Relaxed surfaces of Y2Fe12Co5 (R-3m)

Miller indices refer to the conventional cell with roughly a = 8.4 Å, c = 12.4 Å. A slab's termination, or an adsorbate's site, needn't be the most stable one. Unless it was free, the lattice is the bulk crystal's, which may come from another functional.

A (10-11) slab (20 Co, 48 Fe and 8 Y atoms, net moment 163.4 μB), relaxed in r2SCAN:
76
Lattice="8.4875 0 0 0 9.5747 0 0 0 27.9296" pbc="T T F"
Co 4.244 5.396 7.657
Y 4.244 2.238 8.662
Fe 2.279 4.522 8.749
Fe 6.209 4.522 8.749
Y 0 6.926 8.663
Fe 2.016 9.294 8.738
Fe 6.471 9.294 8.738
Fe 1.194 2.096 8.954
Fe 7.294 2.096 8.954
Fe 3.026 6.902 8.976
Fe 5.462 6.902 8.976
Fe 4.244 8.897 9.839
Fe 0 4.067 9.864
Co 0 0.016 10.143
Co 4.244 4.8 10.263
Fe 2.514 1.042 10.78
Fe 5.973 1.042 10.78
Co 2.101 3.42 10.813
Co 6.387 3.42 10.813
Fe 1.703 5.827 10.809
Fe 6.784 5.827 10.809
Co 2.134 8.207 10.807
Co 6.354 8.207 10.807
Co 0 1.97 11.399
Co 4.244 6.786 11.419
Fe 4.244 2.749 11.736
Fe 0 7.537 11.738
Fe 1.25 9.49 12.644
Fe 7.237 9.49 12.644
Fe 2.985 4.71 12.671
Fe 5.503 4.71 12.671
Fe 2.059 2.264 12.932
Fe 6.428 2.264 12.932
Fe 2.176 7.065 12.947
Fe 6.311 7.065 12.947
Y 0 4.685 12.998
Y 4.244 9.481 12.99
Co 0 1.536 13.96
Co 4.244 6.328 13.969
Y 4.244 3.179 14.932
Y 0 7.958 14.94
Fe 2.068 0.799 14.982
Fe 6.42 0.799 14.982
Fe 2.184 5.599 14.997
Fe 6.303 5.599 14.997
Fe 1.259 3.154 15.259
Fe 7.229 3.154 15.259
Fe 2.993 7.949 15.286
Fe 5.494 7.949 15.286
Fe 4.244 0.327 16.191
Fe 0 5.114 16.194
Co 0 1.078 16.511
Co 4.244 5.894 16.53
Fe 2.541 2.037 17.12
Fe 5.947 2.037 17.12
Co 2.143 4.444 17.116
Co 6.345 4.444 17.116
Fe 1.73 6.822 17.149
Fe 6.758 6.822 17.149
Co 2.11 9.231 17.123
Co 6.378 9.231 17.123
Co 0 3.064 17.667
Co 4.244 7.847 17.786
Fe 4.244 3.797 18.066
Fe 0 8.542 18.09
Fe 1.218 0.962 18.953
Fe 7.269 0.962 18.953
Fe 3.05 5.768 18.976
Fe 5.437 5.768 18.976
Fe 1.965 3.342 19.18
Fe 6.522 3.342 19.18
Fe 2.228 8.145 19.192
Fe 6.26 8.145 19.192
Y 4.244 0.938 19.267
Y 0 5.626 19.267
Co 0 2.468 20.273

A (10-11) slab (10 Co, 24 Fe and 4 Y atoms, net moment 81.6 μB), relaxed in r2SCAN with the first 13 atoms held:
38
Lattice="6.3975 0 0 -0.7674 6.3513 0 0 0 26.9571" pbc="T T F"
Co 4.896 1.331 11.392
Fe 0.763 4.995 11.752
Fe 0.894 0.881 12.67
Fe 4.863 5.359 12.67
Fe -0.327 3.047 12.933
Fe 2.565 6.311 12.933
Y 2.886 3.113 12.992
Co 5.246 1.02 13.965
Y 0.442 5.279 14.937
Fe 0.763 2.081 14.996
Fe 3.655 5.345 14.996
Fe 3.202 1.16 15.259
Fe 4.863 3.034 15.259
Co 5.927 0.417 7.649
Y 1.173 4.631 8.629
Fe 1.501 1.286 8.748
Fe 4.533 4.706 8.748
Fe 3.999 0.496 8.964
Fe 5.618 2.321 8.964
Fe 3.32 2.728 9.847
Co 6.39 0.007 10.253
Co 2.437 0.691 10.81
Fe 0.902 2.587 10.797
Co 5.237 3.849 10.81
Fe 3.17 5.145 10.797
Fe 2.573 3.39 16.193
Co 5.58 0.724 16.523
Co 1.664 1.346 17.115
Fe 0.15 3.238 17.131
Co 4.493 4.538 17.115
Fe 2.433 5.814 17.131
Co 4.118 2.021 17.771
Fe -0.019 5.688 18.06
Fe 0.074 1.541 18.958
Fe 4.109 6.093 18.958
Fe 2.567 0.706 19.177
Fe 5.237 3.718 19.177
Y 2.145 3.77 19.246

A (11-20) slab (15 Co, 36 Fe and 6 Y atoms, net moment 123 μB), relaxed in r2SCAN with the first 19 atoms held:
57
Lattice="6.3975 0 0 1.5348 9.4509 0 0 0 26.7793" pbc="T T F"
Co 3.199 0 11.894
Co 0.734 0.875 11.894
Fe 5.957 3.182 11.894
Y 2.745 3.27 11.894
Y 5.188 6.181 11.894
Fe 1.975 6.269 11.894
Co 7.198 8.576 11.894
Fe 4.737 1.394 13.146
Fe 3.196 8.057 13.146
Fe 0.767 4.725 13.634
Fe 2.297 0.884 13.957
Co 0.384 2.363 14.016
Co 1.151 7.088 14.016
Fe 5.635 8.567 13.957
Fe 4.868 3.841 14.074
Fe 3.065 5.61 14.074
Fe 0 0 14.398
Fe 2.428 3.331 14.886
Fe 5.504 6.12 14.886
Y 4.481 1.524 7.72
Fe 1.138 1.624 7.702
Co 3.966 4.725 7.698
Fe 6.794 7.827 7.702
Y 3.451 7.927 7.72
Co 6.4 3.87 7.946
Co 1.532 5.581 7.946
Fe 2.386 3.383 8.803
Fe 5.546 6.067 8.803
Fe 0 0 9.366
Fe 2.342 0.886 9.75
Fe 4.826 3.817 9.745
Fe 3.107 5.634 9.745
Fe 5.591 8.565 9.75
Co 0.402 2.347 9.81
Co 7.531 7.104 9.81
Fe 0.767 4.725 10.274
Fe 4.774 1.344 10.662
Fe 3.158 8.107 10.662
Y 4.397 1.454 16.14
Fe 1.21 1.552 16.141
Co 6.421 3.857 16.117
Co 3.966 4.725 16.137
Co 1.511 5.594 16.117
Fe 6.722 7.899 16.141
Y 3.535 7.997 16.14
Fe 2.392 3.314 17.472
Fe 5.54 6.137 17.472
Fe 0 0 17.836
Fe 4.827 3.8 18.125
Fe 3.105 5.651 18.125
Co 6.65 2.324 18.207
Co 1.283 7.127 18.207
Fe 2.274 0.851 18.296
Fe 5.659 8.6 18.296
Fe 0.767 4.725 18.574
Fe 4.63 1.442 19.092
Fe 3.302 8.009 19.092

A (11-23) slab (20 Co, 48 Fe and 8 Y atoms, net moment 163.3 μB), relaxed in r2SCAN with the first 27 atoms held:
76
Lattice="6.3975 0 0 -0.7674 13.5799 0 0 0 27.6455" pbc="T T F"
Fe 1.53 3.381 12.235
Y 1.21 10.108 12.234
Co 2.431 5.623 12.346
Fe 4.423 10.139 12.317
Co 5.246 12.413 12.346
Fe 0.44 1.107 12.375
Y 3.653 1.138 12.458
Fe 3.333 7.865 12.457
Fe 5.63 3.275 13.217
Co 4.896 5.927 13.166
Fe 0.894 7.282 13.217
Fe 3.202 11.934 13.557
Co 5.246 8.434 13.823
Fe 0.763 12.872 13.753
Fe 3.333 3.996 13.893
Fe 0.894 4.934 14.089
Fe 5.63 0.013 14.428
Fe 3.202 9.587 14.428
Co 5.597 10.941 14.479
Y 1.21 2.151 15.187
Fe 0.763 9.004 15.189
Fe 4.423 2.182 15.27
Co 5.246 4.456 15.299
Fe -0.327 6.73 15.329
Co 1.664 11.246 15.299
Y 2.886 6.761 15.412
Fe 2.565 13.488 15.41
Fe 5.091 0.592 7.757
Fe 2.31 1.494 7.903
Co -0.32 10.94 8.011
Fe 0.018 2.352 8.519
Fe 3.949 11.978 8.543
Co 0.023 13.305 8.658
Y 1.966 4.574 9.307
Fe 1.559 11.352 9.339
Co 3.255 0.024 9.423
Fe 5.271 4.53 9.415
Co 5.957 6.832 9.397
Fe 4.134 2.24 9.467
Fe 0.261 9.128 9.538
Y 3.541 9.06 9.512
Fe 5.616 11.278 10.224
Co 5.707 0.33 10.294
Fe 1.68 1.717 10.278
Fe 4.008 6.287 10.667
Fe 1.512 7.214 10.774
Co 6.007 2.824 10.869
Fe 3.331 11.944 10.957
Fe 0.914 12.907 11.178
Fe 3.917 3.919 11.444
Co -0.01 5.307 11.526
Fe 5.623 7.956 11.461
Co 4.104 11.561 16.115
Fe 4.872 8.894 16.197
Fe 0.182 12.955 16.2
Fe 3.173 3.967 16.476
Fe 0.746 4.951 16.707
Co 5.251 0.462 16.775
Fe 2.582 9.634 16.86
Fe 0.085 10.588 16.973
Fe 3.157 1.563 17.349
Co 5.543 2.955 17.335
Fe 4.851 5.612 17.441
Fe 3.813 7.748 18.106
Y 0.566 7.839 18.087
Fe 0.722 1.065 18.161
Co 1.57 3.309 18.227
Co 4.533 10.063 18.234
Fe 5.228 12.348 18.234
Y 2.139 12.299 18.326
Fe 2.578 5.505 18.362
Co 4.065 3.547 18.915
Fe 4.862 0.971 19.112
Fe 0.016 4.966 19.079
Fe 2.549 1.822 19.713
Fe 6.186 2.747 19.866

A (01-12) slab (15 Co, 36 Fe and 6 Y atoms, net moment 121.7 μB), relaxed in r2SCAN with the first 19 atoms held:
57
Lattice="6.3975 0 0 0 8.4875 0 0 0 28.6574" pbc="T T F"
Co 5.246 2.122 12.375
Co 5.246 6.366 12.375
Fe 6.07 4.244 13.194
Fe 3.202 1.252 13.344
Y 2.886 4.244 13.283
Fe 3.202 7.236 13.344
Co 5.597 0 13.863
Fe 0.763 2.063 13.854
Fe 0.763 6.424 13.854
Co 1.664 0 14.738
Fe 4.863 2.504 14.738
Fe 4.863 5.984 14.738
Co 4.128 0 15.613
Fe 2.565 2.063 15.622
Fe 2.565 6.424 15.622
Fe 0.126 1.252 16.132
Fe 0.126 7.236 16.132
Y 0.442 4.244 16.194
Fe 3.655 4.244 16.282
Co 6.09 2.32 7.78
Co 6.09 6.168 7.78
Fe 0.334 0 8.558
Y 3.543 0 8.587
Fe 3.981 3.058 8.671
Fe 3.981 5.429 8.671
Co 0.009 4.244 9.137
Fe 1.569 2.149 9.157
Fe 1.569 6.339 9.157
Fe 5.63 1.74 9.968
Fe 5.63 6.747 9.968
Co 2.402 4.244 10.05
Fe 3.337 2.183 10.896
Co 4.914 4.244 10.932
Fe 3.337 6.304 10.896
Fe 0.882 2.976 11.432
Fe 0.882 5.512 11.432
Y 1.219 0 11.471
Fe 4.417 0 11.521
Co 4.484 2.11 17.107
Co 4.484 6.377 17.107
Y 2.138 0 18.006
Fe 5.316 0 17.962
Fe 2.441 2.982 18.06
Fe 2.441 5.506 18.06
Co 4.773 4.244 18.507
Fe 6.377 2.17 18.605
Fe 6.377 6.317 18.605
Co 0.851 4.244 19.438
Fe 4.095 1.743 19.545
Fe 4.095 6.744 19.545
Co 3.36 4.244 20.237
Fe 1.811 2.207 20.334
Fe 1.811 6.281 20.334
Y 6.242 0 20.8
Fe 5.625 3.035 20.804
Fe 5.625 5.453 20.804
Fe 2.962 0 20.883

A (0001) slab (15 Co, 36 Fe and 6 Y atoms, net moment 122.2 μB), relaxed in r2SCAN with the first 19 atoms held:
57
Lattice="8.4875 0 0 -4.2438 7.3504 0 0 0 26.6524" pbc="T T F"
Co 0 4.9 11.763
Fe 2.18 1.259 12.579
Fe 6.307 1.259 12.579
Fe 4.244 4.833 12.579
Co 4.244 0 12.677
Co -2.122 3.675 12.677
Co 2.122 3.675 12.677
Fe 0 2.518 12.775
Fe -2.063 6.092 12.775
Fe 2.063 6.092 12.775
Co 4.244 2.45 13.591
Y 0 0 14.577
Fe 2.992 0.282 14.733
Fe 5.496 0.282 14.733
Fe 1.74 2.45 14.733
Fe 6.748 2.45 14.733
Fe 2.992 4.619 14.733
Fe 5.496 4.619 14.733
Y 0 4.9 14.889
Co 0 0 8.008
Co 0 2.392 8.55
Fe -2.032 3.727 8.467
Fe 2.032 3.727 8.467
Co -2.172 6.154 8.55
Co 2.172 6.154 8.55
Fe 0 7.247 8.467
Fe 2.014 1.163 8.876
Fe 6.474 1.163 8.876
Fe 4.244 5.025 8.876
Co 0 4.9 9.363
Y 4.244 2.45 10.536
Fe -1.234 2.771 10.616
Fe 1.234 2.771 10.616
Fe -2.461 4.897 10.616
Fe 2.461 4.897 10.616
Fe -1.227 7.033 10.616
Fe 1.227 7.033 10.616
Y 0 0 10.844
Co 4.244 2.45 15.866
Fe 0 2.392 16.677
Fe -2.173 6.155 16.677
Fe 2.173 6.155 16.677
Co 2.105 1.215 16.785
Co 6.382 1.215 16.785
Co 4.244 4.919 16.785
Fe 4.244 0.044 16.914
Fe 2.16 3.653 16.914
Fe 6.327 3.653 16.914
Co 0 0 17.895
Y 0 4.9 18.531
Fe -1.215 2.133 18.793
Fe 1.215 2.133 18.793
Y 4.244 2.45 18.803
Fe -3.004 5.232 18.793
Fe 3.004 5.232 18.793
Fe -1.789 7.336 18.793
Fe 1.789 7.336 18.793

A (02-21) slab (15 Co, 36 Fe and 6 Y atoms, net moment 123.2 μB), relaxed in r2SCAN with the first 22 atoms held:
57
Lattice="8.4875 0 0 -4.2438 8.5829 0 0 0 25.7696" pbc="T T F"
Fe 0 1.384 11.075
Fe -2.18 5.647 11.172
Fe 2.18 5.647 11.172
Co 4.244 2.147 11.373
Fe 1.74 3.242 11.699
Fe 6.748 3.242 11.699
Co 4.244 4.337 12.025
Fe 2.18 0.838 12.226
Fe 6.307 0.838 12.226
Fe 0 5.1 12.323
Y 4.244 7.334 12.918
Fe -1.252 7.104 13.143
Fe 1.252 7.104 13.143
Co 4.244 0.572 13.46
Co -2.122 4.863 13.46
Co 2.122 4.863 13.46
Fe 2.992 2.623 13.777
Fe 5.496 2.623 13.777
Y 0 2.393 14.003
Fe 4.244 4.627 14.597
Fe 2.18 0.306 14.695
Fe 6.307 0.306 14.695
Fe 1.903 2.396 7.772
Fe 6.584 2.396 7.772
Fe 2.374 0.026 8.066
Fe 6.113 0.026 8.066
Co 4.244 7.543 8.213
Fe 4.244 1.783 8.65
Co 0 1.202 8.673
Fe -2.26 6.146 8.721
Fe 2.26 6.146 8.721
Y 0 4.091 9.45
Fe 3.021 3.84 9.612
Fe 5.467 3.84 9.612
Co 2.176 1.626 9.93
Co 6.312 1.626 9.93
Co 4.244 5.899 10
Fe -2.964 7.998 10.259
Fe 2.964 7.998 10.259
Y 0 7.766 10.422
Co 0 5.384 14.81
Fe -2.543 6.491 15.227
Fe 2.543 6.491 15.227
Co 0 7.577 15.507
Fe 2.098 4.047 15.729
Fe 6.39 4.047 15.729
Fe 4.244 8.383 15.859
Y 4.244 1.916 16.398
Fe 1.317 1.746 16.564
Fe 7.171 1.746 16.564
Co 0 3.659 16.765
Co -2.106 8.068 16.981
Co 2.106 8.068 16.981
Fe -1.18 5.837 17.15
Fe 1.18 5.837 17.15
Y 4.244 5.755 17.446
Fe 0 7.855 17.965

A (10-10) slab (25 Co, 60 Fe and 10 Y atoms, net moment 205.1 μB), relaxed in r2SCAN:
95
Lattice="8.4875 0 0 0 12.3386 0 0 0 27.5507" pbc="T T F"
Fe 2.378 1.961 7.821
Fe 6.138 1.97 7.819
Co 6.086 6.285 7.812
Fe 1.903 4.185 8.736
Fe 0.017 2.313 8.801
Fe 6.586 4.16 8.799
Fe 8.475 6.027 8.836
Fe 1.251 8.153 8.75
Fe 7.194 8.163 8.819
Co 8.472 10.21 8.79
Y 4.255 12.222 8.95
Y 4.251 8.299 8.972
Fe 7.29 0.059 9.136
Co 4.257 2.916 9.055
Co 4.263 5.234 9.118
Fe 1.207 0.047 9.151
Fe 2.171 6.277 10.019
Co 2.082 2.08 10.09
Co 6.427 2.07 10.103
Fe 6.347 6.256 10.109
Fe 1.96 10.164 10.134
Fe 6.502 10.195 10.145
Fe 2.998 4.114 11.026
Fe 5.553 4.085 11.129
Fe 2.511 0.008 11.296
Fe 5.991 0.011 11.305
Co 0.008 1.154 11.319
Fe 4.254 1.96 11.311
Y 0.021 4.262 11.295
Fe 4.241 10.363 11.297
Co 0.001 11.191 11.291
Co 4.247 6.163 11.38
Y 0.016 8.055 11.409
Fe 2.983 8.204 11.568
Fe 5.517 8.228 11.584
Fe 2.068 2.172 12.523
Fe 6.448 2.154 12.53
Co 2.14 10.287 12.52
Co 6.353 10.295 12.531
Fe 2.181 6.054 12.602
Fe 6.313 6.069 12.608
Fe 1.247 12.334 13.458
Fe 7.232 12.331 13.497
Fe 0.007 10.186 13.68
Y 4.243 0.145 13.757
Co 0.013 2.056 13.775
Y 4.243 3.968 13.794
Co 4.243 7.086 13.797
Fe 1.844 8.226 13.775
Fe 6.681 8.226 13.775
Co 4.243 9.365 13.754
Fe 0.007 6.266 13.87
Fe 1.247 4.117 14.092
Fe 7.232 4.12 14.053
Fe 2.181 10.398 14.949
Fe 6.313 10.383 14.942
Fe 2.068 1.941 15.028
Fe 6.448 1.959 15.021
Co 2.14 6.164 15.031
Co 6.353 6.156 15.02
Fe 2.983 8.248 15.983
Fe 5.517 8.224 15.967
Y 0.016 8.396 16.142
Fe 4.254 2.153 16.239
Co 0.008 2.958 16.232
Fe 5.991 4.102 16.246
Co 4.247 10.289 16.17
Fe 2.511 4.105 16.254
Co 0.001 5.261 16.26
Fe 4.241 6.088 16.254
Y 0.021 12.19 16.256
Fe 5.553 0.028 16.422
Fe 2.998 12.337 16.525
Co 6.427 2.042 17.448
Fe 1.96 6.288 17.416
Fe 6.502 6.256 17.406
Fe 6.347 10.196 17.441
Co 2.082 2.033 17.461
Fe 2.171 10.175 17.532
Fe 1.207 4.066 18.4
Fe 7.29 4.054 18.415
Co 4.263 11.217 18.433
Co 4.257 1.197 18.496
Y 4.255 4.229 18.601
Y 4.251 8.152 18.578
Fe 0.017 1.8 18.75
Fe 7.194 8.288 18.731
Fe 8.475 10.424 18.715
Co 8.472 6.242 18.761
Fe 1.251 8.299 18.8
Fe 1.903 12.267 18.814
Fe 6.586 12.291 18.752
Fe 6.138 2.143 19.732
Fe 2.378 2.152 19.73
Co 6.086 10.166 19.739

A (01-11) slab (25 Co, 60 Fe and 10 Y atoms, net moment 205.3 μB), relaxed in r2SCAN with the first 28 atoms held:
95
Lattice="8.4875 0 0 -4.2438 14.3621 0 0 0 25.8166" pbc="T T F"
Fe -1.252 5.669 11.049
Fe 1.252 5.669 11.049
Co 0 11.582 11.392
Fe 4.244 2.911 11.852
Co 0 7.58 11.86
Fe 4.244 12.248 11.868
Co 0 3.577 12.328
Fe -1.252 9.49 12.67
Fe 1.252 9.49 12.67
Fe 2.063 2.099 12.833
Fe 6.424 2.099 12.833
Y 4.244 9.212 12.832
Fe 2.504 4.559 12.912
Fe 5.984 4.559 12.912
Co -2.122 11.74 12.912
Co 2.122 11.74 12.912
Fe -2.063 7.019 12.991
Fe 2.063 7.019 12.991
Y 0 14.268 12.992
Fe -2.992 13.989 13.154
Fe 2.992 13.989 13.154
Co 0 5.54 13.497
Co 0 1.538 13.965
Fe 4.244 6.207 13.973
Fe 0 11.231 13.957
Co 4.244 11.898 14.433
Fe 1.252 3.449 14.775
Fe 7.236 3.449 14.775
Co 4.244 5.451 7.754
Fe 0 9.942 7.781
Co 4.244 1.263 8.482
Fe 1.846 2.358 8.582
Fe 6.641 2.358 8.582
Y 0 6.948 8.642
Fe 2.957 7.182 8.614
Fe 5.531 7.182 8.614
Co -2.105 9.456 8.694
Co 2.105 9.456 8.694
Y 4.244 11.916 8.737
Fe -2.01 14.151 8.677
Fe 2.01 14.151 8.677
Fe 2.299 4.733 8.897
Fe 6.188 4.733 8.897
Fe -1.247 11.691 9.022
Fe 1.247 11.691 9.022
Co 4.244 3.344 9.409
Fe 0 3.92 9.634
Fe 4.244 8.924 9.725
Co 0 13.598 9.825
Co 0 9.617 10.223
Fe 2.968 1.216 10.571
Fe 5.52 1.216 10.571
Y 0 0.943 10.67
Fe -2.047 8.145 10.724
Fe 2.047 8.145 10.724
Co 2.075 3.42 10.809
Co 6.412 3.42 10.809
Fe -2.55 10.599 10.792
Fe 2.55 10.599 10.792
Fe -2.112 13.069 10.886
Fe 2.112 13.069 10.886
Y 4.244 5.955 10.953
Y 4.244 3.164 14.859
Fe -2.135 10.416 14.94
Fe 2.135 10.416 14.94
Co 2.075 5.683 15.035
Co 6.413 5.683 15.035
Fe -1.67 12.881 15.029
Fe 1.67 12.881 15.029
Fe 2.059 0.975 15.077
Fe 6.428 0.975 15.077
Y 0 8.169 15.153
Fe 2.963 7.906 15.253
Fe 5.525 7.906 15.253
Co 4.244 13.86 15.59
Co 4.244 9.885 16.001
Fe 4.244 0.215 16.101
Fe 0 5.174 16.212
Co 4.244 5.828 16.358
Fe -3.006 11.795 16.813
Fe 3.006 11.795 16.813
Fe 2.37 4.376 16.965
Fe 6.118 4.376 16.965
Y 0 2.132 17.147
Fe -2.226 9.335 17.14
Fe 2.226 9.335 17.14
Y 0 11.605 17.09
Co -2.226 14.02 17.098
Co 2.226 14.02 17.098
Fe 2.932 1.911 17.17
Fe 5.555 1.911 17.17
Fe -1.839 6.752 17.233
Fe 1.839 6.752 17.233
Co 4.244 7.859 17.342
Fe 4.244 13.498 18.16

A (21-31) slab (20 Co, 48 Fe and 8 Y atoms, net moment 164.3 μB), relaxed in r2SCAN with the first 31 atoms held:
76
Lattice="6.3975 0 0 2.3022 14.7979 0 0 0 26.7675" pbc="T T F"
Co 3.966 3.31 11.298
Co 1.918 10.709 11.298
Co 1.502 4.148 11.549
Fe 2.302 13.082 11.61
Fe 6.402 12.109 11.778
Fe 2.428 1.615 12.098
Y 3.512 6.443 12.236
Fe 6.725 6.358 12.211
Fe 4.6 13.803 12.285
Fe 3.963 11.387 12.409
Co 0.384 0.438 12.653
Fe 5.504 4.286 12.897
Fe 4.868 1.871 13.021
Y 5.955 9.231 13.071
Fe 2.742 9.316 13.096
Fe 7.039 14.058 13.209
Fe 3.065 3.565 13.528
Fe 0.767 2.592 13.697
Co 7.965 11.526 13.757
Co 1.151 4.965 14.008
Co 5.501 12.364 14.008
Fe 1.535 7.338 14.32
Co 3.037 13.202 14.259
Fe 5.635 6.365 14.489
Fe 3.963 10.669 14.808
Fe 5.957 0.614 14.921
Y 2.745 0.699 14.946
Fe 3.832 8.059 14.996
Fe 3.196 5.643 15.12
Co 1.918 9.492 15.364
Fe 7.039 13.34 15.608
Y 5.255 5.918 7.806
Fe 1.883 5.977 7.799
Co 0.477 1.696 8.536
Co 7.173 8.13 8.62
Co 4.741 9.01 8.624
Fe 0.791 3.966 8.931
Co 2.305 9.783 9.095
Fe 4.903 2.993 9.15
Fe 3.153 7.417 9.305
Fe 3.112 4.749 9.55
Fe 7.554 12.001 9.519
Y 4.231 12.154 9.575
Fe 2.407 2.348 9.694
Co 1.174 6.145 9.985
Fe 6.302 10.013 10.085
Fe 5.6 7.58 10.327
Y 4.459 0.214 10.358
Fe 1.122 0.322 10.41
Fe 5.545 4.979 10.515
Fe 3.871 9.317 10.836
Co 6.413 2.461 11.076
Fe 1.541 8.303 11.104
Fe 6.398 10.913 15.729
Y 5.143 3.49 15.777
Fe 1.968 3.551 15.789
Fe 6.241 8.338 15.909
Fe 4.615 12.628 16.206
Co 7.192 5.79 16.42
Fe 2.27 11.693 16.4
Co 4.694 6.604 16.712
Co 2.785 14.052 16.688
Fe 0.737 1.589 16.982
Co 2.272 7.501 16.992
Fe 4.86 0.657 17.18
Fe 3.097 4.886 17.576
Fe 7.568 9.641 17.574
Y 4.263 9.755 17.603
Fe 3.002 2.277 17.658
Fe 4.82 14.633 17.763
Co 0.95 3.725 17.956
Fe 6.384 7.522 18.193
Fe 5.572 5.201 18.375
Fe 5.334 2.646 18.591
Fe 3.808 6.976 18.81
Fe 1.528 5.865 19.047
